Relaxed surfaces of BaTiO3 (Pm-3m)

Miller indices refer to the conventional cell with roughly a = 4.0 Å. A slab's termination, or an adsorbate's site, needn't be the most stable one. Unless it was free, the lattice is the bulk crystal's, which may come from another functional.

A (100) slab (6 Ba, 18 O and 6 Ti atoms), relaxed in r2SCAN+rVV10 with the first 10 atoms held:
30
Lattice="3.9832 0 0 0 3.9832 0 0 0 37.7074" pbc="T T F"
Ba 0 0 15.866
O 1.992 1.992 15.866
O 1.992 0 17.858
O 0 1.992 17.858
Ti 1.992 1.992 17.858
Ba 0 0 19.85
O 1.992 1.992 19.85
O 1.992 0 21.841
O 0 1.992 21.841
Ti 1.992 1.992 21.841
O 1.992 1.992 7.935
Ba 0 0 7.981
Ti 1.992 1.992 9.833
O 1.992 0 9.851
O 0 1.992 9.851
Ba 0 0 11.906
O 1.992 1.992 11.886
O 1.992 0 13.869
O 0 1.992 13.869
Ti 1.992 1.992 13.865
Ba 0 0 23.849
O 1.992 1.992 23.837
O 1.992 0 25.821
O 0 1.992 25.821
Ti 1.992 1.992 25.803
O 1.992 1.992 27.826
Ba 0 0 27.912
Ti 1.992 1.992 29.689
O 1.992 0 29.795
O 0 1.992 29.795
